Relaxed structures from a DFT study of these cases:
- rutile TiO2 with 1 Mg for Ti and 2 Sb for Ti in 8 formula units; lowest arrangement found, stress-free
- anatase TiO2 with 1 Mg for Ti and 2 Sb for Ti in 8 formula units; lowest arrangement found, stress-free
- α-PbO2-type TiO2 with 1 Mg for Ti and 2 Sb for Ti in 8 formula units; lowest arrangement found, stress-free

They can include metastable forms, forms that only their symmetry keeps from distorting, and reference structures, such as a clean host or a free molecule. Many lattices were held, and may come from another functional. Learned potentials proposed many of the starting structures, and made any amorphous part.

A crystal, started in the rutile structure (MgTi5Sb2O16), loosely relaxed in PBEsol with the lattice free:
{"group": "Imm2", "cell": {"a": 6.535, "b": 6.57, "c": 12.096}, "sites": [["Mg", "2b", 0, 0.5, 0.0091], ["O", "4c", 0.1945, 0.5, 0.6325], ["O", "4c", 0.1975, 0.5, 0.3819], ["O", "4c", 0.1978, 0.5, 0.8752], ["O", "4c", 0.2029, 0.5, 0.1406], ["O", "4d", 0, 0.1877, 0.0078], ["O", "4d", 0, 0.1916, 0.5082], ["O", "4d", 0, 0.1961, 0.7597], ["O", "4d", 0, 0.1964, 0.254], ["Sb", "2a", 0, 0, 0.3786], ["Sb", "2b", 0, 0.5, 0.5058], ["Ti", "2a", 0, 0, 0.1233], ["Ti", "2a", 0, 0, 0.6501], ["Ti", "2a", 0, 0, 0.891], ["Ti", "2b", 0, 0.5, 0.2436], ["Ti", "2b", 0, 0.5, 0.7652]]}

A crystal, started in the rutile structure (MgTi5Sb2O16), loosely relaxed in PBEsol with the lattice free:
{"group": "Imm2", "cell": {"a": 6.524, "b": 6.575, "c": 12.075}, "sites": [["Mg", "2b", 0, 0.5, 0.379], ["O", "4c", 0.1959, 0.5, 0.9966], ["O", "4c", 0.196, 0.5, 0.7514], ["O", "4c", 0.1962, 0.5, 0.2472], ["O", "4c", 0.2031, 0.5, 0.5096], ["O", "4d", 0, 0.1871, 0.3748], ["O", "4d", 0, 0.1946, 0.1255], ["O", "4d", 0, 0.1949, 0.8753], ["O", "4d", 0, 0.1964, 0.6225], ["Sb", "2a", 0, 0, 0.748], ["Sb", "2b", 0, 0.5, 0.1219], ["Ti", "2a", 0, 0, 0.0069], ["Ti", "2a", 0, 0, 0.2598], ["Ti", "2a", 0, 0, 0.4916], ["Ti", "2b", 0, 0.5, 0.6142], ["Ti", "2b", 0, 0.5, 0.8612]]}

A crystal, started in the rutile structure (MgTi5Sb2O16), loosely relaxed in PBEsol with the lattice free:
{"group": "Imm2", "cell": {"a": 6.613, "b": 12.037, "c": 6.503}, "sites": [["Mg", "2a", 0, 0, 0.4977], ["O", "4c", 0.1872, 0.5, 0], ["O", "4c", 0.1947, 0, 0.9982], ["O", "4d", 0, 0.1326, 0.6959], ["O", "4d", 0, 0.1327, 0.2991], ["O", "4d", 0, 0.3768, 0.3056], ["O", "4d", 0, 0.3772, 0.6915], ["O", "8e", 0.1988, 0.254, 0.9978], ["Sb", "4d", 0, 0.1314, 0.9971], ["Ti", "2b", 0, 0.5, 0.5128], ["Ti", "4d", 0, 0.2493, 0.4969], ["Ti", "4d", 0, 0.3846, 0.0086]]}

A crystal, started in the rutile structure (MgTi5Sb2O16), loosely relaxed in PBEsol with the lattice free:
{"group": "Immm", "cell": {"a": 6.503, "b": 6.594, "c": 12.059}, "sites": [["Mg", "2b", 0, 0.5, 0.5], ["O", "4g", 0, 0.1922, 0], ["O", "4h", 0, 0.1951, 0.5], ["O", "8l", 0, 0.1975, 0.2496], ["O", "8m", 0.1918, 0.5, 0.1223], ["O", "8m", 0.2035, 0.5, 0.3659], ["Sb", "4i", 0, 0, 0.3733], ["Ti", "2d", 0, 0.5, 0], ["Ti", "4i", 0, 0, 0.1198], ["Ti", "4j", 0, 0.5, 0.2611]]}

A crystal, started in the rutile structure (MgTi5Sb2O16), loosely relaxed in PBEsol with the lattice free:
{"group": "Cm", "cell": {"a": 13.707, "b": 6.565, "c": 6.548, "beta": 118.52}, "sites": [["Mg", "2a", 0.4971, 0, 0.492], ["O", "2a", 0.2481, 0.5, 0.048], ["O", "2a", 0.2485, 0.5, 0.4374], ["O", "2a", 0.2513, 0, 0.5523], ["O", "2a", 0.2514, 0, 0.9389], ["O", "2a", 0.4975, 0.5, 0.6856], ["O", "2a", 0.498, 0, 0.8058], ["O", "2a", 0.498, 0.5, 0.299], ["O", "2a", 0.4984, 0, 0.1801], ["O", "4b", 0.126, 0.1981, 0.1201], ["O", "4b", 0.1265, 0.295, 0.6211], ["O", "4b", 0.3652, 0.2036, 0.3593], ["O", "4b", 0.3746, 0.3048, 0.8696], ["Sb", "2a", 0.0046, 0, 0.9991], ["Sb", "2a", 0.2429, 0.5, 0.737], ["Ti", "2a", 0.1166, 0.5, 0.1085], ["Ti", "2a", 0.1361, 0, 0.629], ["Ti", "2a", 0.2636, 0, 0.2588], ["Ti", "2a", 0.3747, 0.5, 0.3701], ["Ti", "2a", 0.3804, 0, 0.8783]]}

A crystal, started in the rutile structure (MgTi5Sb2O16), relaxed in PBEsol with the lattice free:
{"group": "Imm2", "cell": {"a": 6.522, "b": 6.572, "c": 12.075}, "sites": [["Mg", "2b", 0, 0.5, 0.9982], ["O", "4c", 0.1942, 0.5, 0.6218], ["O", "4c", 0.1958, 0.5, 0.3748], ["O", "4c", 0.1977, 0.5, 0.8649], ["O", "4c", 0.2035, 0.5, 0.1282], ["O", "4d", 0, 0.1877, 0.9962], ["O", "4d", 0, 0.1933, 0.2453], ["O", "4d", 0, 0.195, 0.7493], ["O", "4d", 0, 0.1965, 0.4994], ["Sb", "2a", 0, 0, 0.374], ["Sb", "2b", 0, 0.5, 0.2475], ["Ti", "2a", 0, 0, 0.1073], ["Ti", "2a", 0, 0, 0.6339], ["Ti", "2a", 0, 0, 0.8749], ["Ti", "2b", 0, 0.5, 0.5086], ["Ti", "2b", 0, 0.5, 0.7531]]}

A crystal, started in the rutile structure (MgTi5Sb2O16), relaxed in r2SCAN+rVV10 with the lattice free:
{"group": "Imm2", "cell": {"a": 6.503, "b": 6.549, "c": 12.076}, "sites": [["Mg", "2b", 0, 0.5, 0.9983], ["O", "4c", 0.1944, 0.5, 0.622], ["O", "4c", 0.1954, 0.5, 0.3739], ["O", "4c", 0.1986, 0.5, 0.8659], ["O", "4c", 0.2029, 0.5, 0.1282], ["O", "4d", 0, 0.1883, 0.9964], ["O", "4d", 0, 0.1942, 0.2462], ["O", "4d", 0, 0.1956, 0.7491], ["O", "4d", 0, 0.1965, 0.4986], ["Sb", "2a", 0, 0, 0.3738], ["Sb", "2b", 0, 0.5, 0.2471], ["Ti", "2a", 0, 0, 0.1077], ["Ti", "2a", 0, 0, 0.6331], ["Ti", "2a", 0, 0, 0.8752], ["Ti", "2b", 0, 0.5, 0.5081], ["Ti", "2b", 0, 0.5, 0.7536]]}

A crystal, started in the rutile structure (MgTi5Sb2O16), relaxed in LDA with the lattice free:
{"group": "Imm2", "cell": {"a": 6.466, "b": 6.509, "c": 11.983}, "sites": [["Mg", "2b", 0, 0.5, 0.9978], ["O", "4c", 0.1947, 0.5, 0.6224], ["O", "4c", 0.1958, 0.5, 0.3748], ["O", "4c", 0.198, 0.5, 0.8654], ["O", "4c", 0.2037, 0.5, 0.1275], ["O", "4d", 0, 0.1886, 0.9962], ["O", "4d", 0, 0.1934, 0.2452], ["O", "4d", 0, 0.1954, 0.7494], ["O", "4d", 0, 0.1972, 0.4996], ["Sb", "2a", 0, 0, 0.3742], ["Sb", "2b", 0, 0.5, 0.2471], ["Ti", "2a", 0, 0, 0.1076], ["Ti", "2a", 0, 0, 0.6336], ["Ti", "2a", 0, 0, 0.875], ["Ti", "2b", 0, 0.5, 0.5085], ["Ti", "2b", 0, 0.5, 0.7528]]}

A crystal, started in the columbite structure (1 Mg, 16 O, 2 Sb and 5 Ti atoms), loosely relaxed in PBEsol with the lattice free:
24
Lattice="0.0161 0.0015 4.9613 4.5653 5.5537 0.0165 -4.6148 5.5947 -0.0132" pbc="T T T"
O -1.212 2.173 0.404
O -1.025 4.953 0.399
O -1.261 7.703 0.371
O 3.469 4.917 0.48
Sb 0.015 0.849 1.222
Ti -2.282 3.862 1.21
Ti 2.295 3.726 1.311
Ti -0.098 6.554 1.256
O -3.513 4.955 2.009
O 1.22 2.132 2.083
O 1.021 4.918 2.109
O 1.19 7.715 2.075
O -1.237 3.449 2.847
O -1.38 8.948 2.824
O -1.069 6.242 2.856
O 3.491 6.187 2.903
Ti 0.114 4.606 3.733
Ti -2.271 7.434 3.685
Sb 2.268 7.479 3.722
Mg -0.046 10.153 3.733
O -3.508 6.284 4.527
O 1.242 3.447 4.563
O 1.033 6.191 4.569
O 1.309 8.953 4.646

A crystal, started in the columbite structure (MgTi5Sb2O16), loosely relaxed in PBEsol with the lattice free:
{"group": "C2", "cell": {"a": 9.17, "b": 11.127, "c": 4.976, "beta": 90.48}, "sites": [["Mg", "2b", 0, 0.0804, 0.5], ["O", "4c", 0.113, 0.4325, 0.3258], ["O", "4c", 0.1143, 0.5481, 0.8357], ["O", "4c", 0.1183, 0.9293, 0.3346], ["O", "4c", 0.1199, 0.0494, 0.844], ["O", "4c", 0.1335, 0.7999, 0.8289], ["O", "4c", 0.1351, 0.6854, 0.3297], ["O", "4c", 0.1353, 0.2989, 0.8239], ["O", "4c", 0.145, 0.1896, 0.3174], ["Sb", "2a", 0, 0.916, 0], ["Sb", "2b", 0, 0.5708, 0.5], ["Ti", "2a", 0, 0.3934, 0], ["Ti", "4c", 0.2446, 0.1569, 0.0122], ["Ti", "4c", 0.2451, 0.8211, 0.502]]}

A crystal, started in the columbite structure (1 Mg, 16 O, 2 Sb and 5 Ti atoms), loosely relaxed in PBEsol with the lattice free:
24
Lattice="-0.0144 -0.0013 4.9625 4.5967 5.5647 -0.0147 -4.5953 5.5635 0.0118" pbc="T T T"
O -1.197 2.078 0.401
O 3.545 4.893 0.388
O -0.971 5.014 0.392
O -1.267 7.722 0.403
Mg -2.314 3.772 1.219
Ti -0.082 6.594 1.23
Ti 0.024 0.918 1.262
Ti 2.39 3.77 1.255
O 1.257 2.106 2.104
O 1.085 4.894 2.083
O -3.657 4.969 2.133
O 1.221 7.647 2.052
O -1.195 3.394 2.881
O -1.063 6.2 2.852
O 3.522 6.195 2.861
O -1.254 8.98 2.867
Sb 0.015 4.667 3.731
Ti -2.4 7.394 3.725
Sb 2.313 7.493 3.703
Ti 0.018 10.173 3.657
O 1.194 8.97 4.47
O 1.271 3.386 4.567
O -3.539 6.213 4.591
O 1.078 6.196 4.585

A crystal, started in the columbite structure (MgTi5Sb2O16), loosely relaxed in PBEsol with the lattice free:
{"group": "C2", "cell": {"a": 9.175, "b": 11.153, "c": 4.964, "beta": 90.26}, "sites": [["Mg", "2b", 0, 0.0839, 0.5], ["O", "4c", 0.1102, 0.5567, 0.8264], ["O", "4c", 0.1141, 0.4456, 0.327], ["O", "4c", 0.1168, 0.943, 0.3255], ["O", "4c", 0.1182, 0.0585, 0.8479], ["O", "4c", 0.1297, 0.8116, 0.8359], ["O", "4c", 0.1334, 0.3093, 0.8312], ["O", "4c", 0.1345, 0.6908, 0.3283], ["O", "4c", 0.1432, 0.1985, 0.3179], ["Sb", "4c", 0.2465, 0.8307, 0.5027], ["Ti", "2a", 0, 0.414, 0], ["Ti", "2a", 0, 0.9211, 0], ["Ti", "2b", 0, 0.5842, 0.5], ["Ti", "4c", 0.246, 0.1552, 0.0057]]}

A crystal, started in the columbite structure (MgTi5Sb2O16), relaxed in PBEsol with the lattice free:
{"group": "C2", "cell": {"a": 9.173, "b": 11.139, "c": 4.974, "beta": 90.44}, "sites": [["Mg", "2a", 0, 0.4125, 0], ["O", "4c", 0.1122, 0.9428, 0.3252], ["O", "4c", 0.1163, 0.0591, 0.835], ["O", "4c", 0.1184, 0.5642, 0.8341], ["O", "4c", 0.1199, 0.4438, 0.3446], ["O", "4c", 0.1326, 0.6934, 0.3293], ["O", "4c", 0.1338, 0.1955, 0.325], ["O", "4c", 0.1359, 0.8088, 0.8315], ["O", "4c", 0.1464, 0.3037, 0.8181], ["Sb", "2b", 0, 0.08, 0.5], ["Sb", "2b", 0, 0.5773, 0.5], ["Ti", "2a", 0, 0.9026, 0], ["Ti", "4c", 0.2415, 0.3328, 0.5073], ["Ti", "4c", 0.2478, 0.6684, 0.007]]}

A crystal, started in the columbite structure (MgTi5Sb2O16), loosely relaxed in r2SCAN+rVV10 with the lattice free:
{"group": "C2", "cell": {"a": 9.147, "b": 11.118, "c": 4.969, "beta": 90.38}, "sites": [["Mg", "2a", 0, 0.4133, 0], ["O", "4c", 0.1125, 0.9434, 0.3264], ["O", "4c", 0.1162, 0.059, 0.8332], ["O", "4c", 0.1182, 0.5637, 0.8327], ["O", "4c", 0.1195, 0.4443, 0.3437], ["O", "4c", 0.1321, 0.6931, 0.3297], ["O", "4c", 0.1333, 0.1949, 0.3259], ["O", "4c", 0.1356, 0.8085, 0.8316], ["O", "4c", 0.1453, 0.3039, 0.8188], ["Sb", "2b", 0, 0.0798, 0.5], ["Sb", "2b", 0, 0.5772, 0.5], ["Ti", "2a", 0, 0.9031, 0], ["Ti", "4c", 0.2409, 0.3332, 0.508], ["Ti", "4c", 0.2478, 0.6682, 0.0063]]}

A crystal, started in the columbite structure (MgTi5Sb2O16), loosely relaxed in LDA with the lattice free:
{"group": "C2", "cell": {"a": 9.095, "b": 11.037, "c": 4.934, "beta": 90.43}, "sites": [["Mg", "2a", 0, 0.4131, 0], ["O", "4c", 0.1126, 0.9427, 0.3253], ["O", "4c", 0.1161, 0.0584, 0.836], ["O", "4c", 0.1184, 0.564, 0.8345], ["O", "4c", 0.12, 0.4441, 0.3436], ["O", "4c", 0.1328, 0.694, 0.3292], ["O", "4c", 0.1339, 0.1955, 0.3255], ["O", "4c", 0.1361, 0.8085, 0.8303], ["O", "4c", 0.1453, 0.3035, 0.819], ["Sb", "2b", 0, 0.0799, 0.5], ["Sb", "2b", 0, 0.5775, 0.5], ["Ti", "2a", 0, 0.9028, 0], ["Ti", "4c", 0.2417, 0.3328, 0.5071], ["Ti", "4c", 0.2484, 0.6688, 0.0067]]}
